Relaxed surfaces of VNiTe2 (P-3m1)

Miller indices refer to the conventional cell with roughly a = 4.0 Å, c = 5.6 Å. A slab's termination, or an adsorbate's site, needn't be the most stable one. Unless it was free, the lattice is the bulk crystal's, which may come from another functional.

A (01-11) slab (8 Ni, 16 Te and 8 V atoms, net moment 0.5 μB), relaxed in r2SCAN with the first 16 atoms held:
32
Lattice="4.0743 0 0 0 13.8771 0 0 0 25.359" pbc="T T F"
Ni 0 6.007 10.286
Ni 2.037 12.86 10.419
Te 2.037 1.39 11.643
Te 0 8.33 11.67
V 0 3.373 11.84
V 2.037 10.218 11.87
Te 2.037 5.261 12.04
Te 0 12.201 12.068
Ni 0 0.731 13.291
Ni 2.037 7.584 13.424
Te 2.037 9.992 14.648
Te 0 3.055 14.676
V 0 11.975 14.846
V 2.037 4.942 14.875
Te 2.037 13.863 15.046
Te 0 6.925 15.073
Te 2.037 6.758 8.504
Te 0 13.718 8.511
Te 0 3.501 8.619
Te 2.037 10.45 8.614
V 2.037 1.619 9.066
V 0 8.594 9.056
Ni 2.037 4.47 9.647
Ni 0 11.431 9.653
Ni 0 9.209 16.46
Ni 2.037 2.22 16.633
V 0 6.524 17.616
V 2.037 13.444 17.628
Te 2.037 4.643 17.687
Te 0 11.59 17.7
Te 0 1.409 18.224
Te 2.037 8.312 18.207

A (01-12) slab (12 Ni, 24 Te and 12 V atoms), relaxed in r2SCAN:
48
Lattice="4.0743 0 0 0 18.2234 0 0 0 26.8801" pbc="T T F"
Te 0 0.515 7.219
Te 0 9.626 7.219
V 2.037 7.817 7.933
V 2.037 16.929 7.933
Te 0 5.776 7.959
Te 0 14.888 7.959
Ni 0 3.051 8.073
Ni 0 12.162 8.073
Te 2.037 3.056 9.555
Te 2.037 12.168 9.555
Ni 2.037 5.724 9.921
Ni 2.037 14.836 9.921
V 0 1.103 9.978
V 0 10.215 9.978
Te 2.037 8.368 10.538
Te 2.037 17.48 10.538
Te 0 5.614 11.797
Te 0 14.726 11.797
Ni 0 8.255 12.288
Ni 0 17.367 12.288
V 2.037 3.73 12.355
V 2.037 12.841 12.355
Te 0 1.832 12.726
Te 0 10.944 12.726
Te 2.037 8.121 14.154
Te 2.037 17.233 14.154
V 0 6.224 14.525
V 0 15.336 14.525
Ni 2.037 1.699 14.592
Ni 2.037 10.81 14.592
Te 2.037 4.339 15.083
Te 2.037 13.451 15.083
Te 0 1.585 16.342
Te 0 10.697 16.342
V 2.037 8.851 16.902
V 2.037 17.962 16.902
Ni 0 4.23 16.959
Ni 0 13.341 16.959
Te 0 6.897 17.325
Te 0 16.009 17.325
Ni 2.037 6.903 18.807
Ni 2.037 16.014 18.807
V 0 2.136 18.947
Te 2.037 4.177 18.922
V 0 11.248 18.947
Te 2.037 13.289 18.922
Te 2.037 0.327 19.661
Te 2.037 9.439 19.661
